Relaxed crystal structures

PtRhTe3 (R-3m), relaxed in r2SCAN+D4:
{"group": "R-3m", "cell": {"a": 3.948, "c": 52.544}, "sites": [["Pt", "6c", 0, 0, 0.1526], ["Rh", "6c", 0, 0, 0.0511], ["Te", "6c", 0, 0, 0.2568], ["Te", "6c", 0, 0, 0.3584], ["Te", "6c", 0, 0, 0.462]]}

PtRhTe3 (R-3m), relaxed in r2SCAN+D4:
{"group": "R-3m", "cell": {"a": 4.005, "c": 51.362}, "sites": [["Rh", "6c", 0, 0, 0.1554], ["Pt", "6c", 0, 0, 0.0524], ["Te", "6c", 0, 0, 0.2537], ["Te", "6c", 0, 0, 0.3593], ["Te", "6c", 0, 0, 0.4651]]}

Ta2Te3 (C2/m), relaxed in vdW-DF3-opt2:
{"group": "C2/m", "cell": {"a": 14.648, "b": 3.48, "c": 12.166, "beta": 122.86}, "sites": [["Ta", "4i", 0.0829, 0, 0.1451], ["Ta", "4i", 0.2736, 0, 0.612], ["Te", "4i", 0.0671, 0, 0.3648], ["Te", "4i", 0.3104, 0, 0.2843], ["Te", "4i", 0.3959, 0, 0.0295]]}

Pt3Te4 (R-3m), relaxed in r2SCAN+D4:
{"group": "R-3m", "cell": {"a": 3.999, "c": 36.092}, "sites": [["Pt", "3a", 0, 0, 0], ["Pt", "6c", 0, 0, 0.1464], ["Te", "6c", 0, 0, 0.2951], ["Te", "6c", 0, 0, 0.446]]}

Au2Sb3 (R-3m), relaxed in r2SCAN+D4:
{"group": "R-3m", "cell": {"a": 4.109, "c": 49.207}, "sites": [["Au", "6c", 0, 0, 0.0511], ["Au", "6c", 0, 0, 0.1518], ["Sb", "6c", 0, 0, 0.2523], ["Sb", "6c", 0, 0, 0.3545], ["Sb", "6c", 0, 0, 0.4571]]}

Au2Sb3 (P63/mmc), relaxed in r2SCAN+D4:
{"group": "P6_3/mmc", "cell": {"a": 4.227, "c": 15.524}, "sites": [["Au", "4e", 0, 0, 0.1538], ["Sb", "2c", "1/3", "2/3", 0.25], ["Sb", "4f", "1/3", "2/3", 0.566]]}
